Relaxed structures: In0.5Ga0.5As/InAs0.25P0.75 on InAs0.25P0.75(001)

Each layer is strained to the substrate's lattice, and an alloy is one quasirandom cell.

Bulk In0.5Ga0.5As, strained in its (001) plane (16 As, 8 Ga and 8 In atoms), relaxed in r2SCAN+rVV10:
32
Lattice="8.3934 0 0 0 8.3934 0 0 0 11.5966" pbc="T T T"
Ga 4.228 4.229 0.672
Ga 8.358 4.233 0.653
Ga 4.232 8.358 0.688
In 8.358 8.358 0.675
As 2.094 4.198 1.949
As 2.205 0.004 2.063
As 6.294 4.3 2.062
As 6.187 8.288 2.177
In 2.14 2.14 3.573
In 6.259 2.134 3.578
In 2.134 6.259 3.566
Ga 6.256 6.255 3.567
As 8.284 6.294 4.953
As 0.005 2.095 5.074
As 4.304 6.187 5.074
As 4.199 2.206 5.193
Ga 4.235 4.234 6.579
In 8.357 4.234 6.569
In 4.235 8.357 6.581
In 8.352 8.352 6.575
As 2.203 4.304 7.97
As 6.191 4.199 8.084
As 2.096 8.284 8.084
As 6.294 0.005 8.199
In 2.133 2.132 9.472
Ga 6.257 2.136 9.492
Ga 2.138 6.257 9.46
Ga 6.263 6.264 9.477
As 0.004 6.191 10.763
As 8.288 2.202 10.871
As 4.199 6.294 10.873
As 4.3 2.096 10.98

A superlattice of the two layers (30 As, 12 Ga, 36 In and 18 P atoms), relaxed in r2SCAN:
96
Lattice="8.3934 0 0 0 8.3934 0 0 0 35.1962" pbc="T T T"
Ga 4.224 4.213 0.652
Ga 8.365 4.257 0.683
In 8.375 8.34 0.726
Ga 4.218 8.375 0.657
As 2.107 4.207 1.963
As 2.226 0 2.084
As 6.283 4.282 2.06
As 6.168 8.303 2.165
Ga 6.24 6.255 3.548
In 2.145 2.145 3.576
In 6.257 2.131 3.587
In 2.147 6.257 3.584
As 8.276 6.294 4.939
As 0.007 2.091 5.076
As 4.312 6.187 5.086
As 4.198 2.204 5.202
Ga 4.237 4.232 6.583
In 8.354 4.237 6.564
In 8.348 8.345 6.574
In 4.235 8.357 6.589
As 2.202 4.304 7.968
As 6.191 4.199 8.084
As 2.092 8.281 8.086
As 6.294 0.004 8.205
In 2.133 2.132 9.47
Ga 6.256 2.14 9.496
Ga 2.139 6.254 9.462
Ga 6.262 6.26 9.479
As 0.005 6.182 10.759
As 8.29 2.211 10.867
As 4.199 6.292 10.88
As 4.298 2.097 10.987
In 8.358 8.358 12.243
Ga 4.225 4.231 12.282
Ga 8.362 4.234 12.259
Ga 4.236 8.355 12.295
As 2.186 0.004 13.643
As 2.091 4.199 13.568
As 6.299 4.307 13.669
As 6.213 8.285 13.766
In 2.118 2.123 15.173
In 6.28 2.131 15.163
In 2.107 6.278 15.168
Ga 6.283 6.263 15.179
As 4.295 6.26 16.628
As 8.292 6.283 16.617
As 4.204 2.129 16.737
As 8.389 2.111 16.701
In 4.259 8.358 18.196
In 8.328 8.374 18.208
In 4.215 4.231 18.28
In 8.373 4.218 18.252
P 2.095 4.226 19.706
P 6.297 4.208 19.747
As 2.104 8.366 19.685
P 6.287 8.384 19.735
In 2.138 2.135 21.174
In 6.255 2.098 21.184
In 2.097 6.262 21.24
In 6.295 6.298 21.216
As 0.003 2.102 22.69
P 4.194 2.105 22.691
P 4.201 6.29 22.681
P 8.388 6.291 22.683
In 4.193 8.384 24.146
In 4.199 4.208 24.156
In 8.391 4.245 24.193
In 0.003 8.345 24.184
P 2.106 4.223 25.634
P 6.286 4.222 25.629
P 2.106 8.368 25.628
P 6.287 8.369 25.624
In 2.095 2.095 27.048
In 6.297 2.101 27.04
In 2.1 6.299 27.136
In 6.292 6.293 27.126
As 4.201 2.095 28.592
As 8.388 2.104 28.603
P 4.2 6.297 28.588
P 8.389 6.289 28.603
In 0.003 4.238 30.13
In 4.194 4.245 30.087
In 4.232 8.344 30.094
In 8.354 8.352 30.104
P 2.122 4.211 31.574
P 6.271 4.217 31.558
As 2.102 8.382 31.619
P 6.287 8.37 31.601
In 6.236 2.116 33.009
In 2.161 2.159 33.092
In 2.119 6.236 33.115
In 6.275 6.273 33.069
As 8.363 2.196 34.535
P 8.381 6.197 34.518
P 4.231 2.104 34.604
P 4.21 6.289 34.586
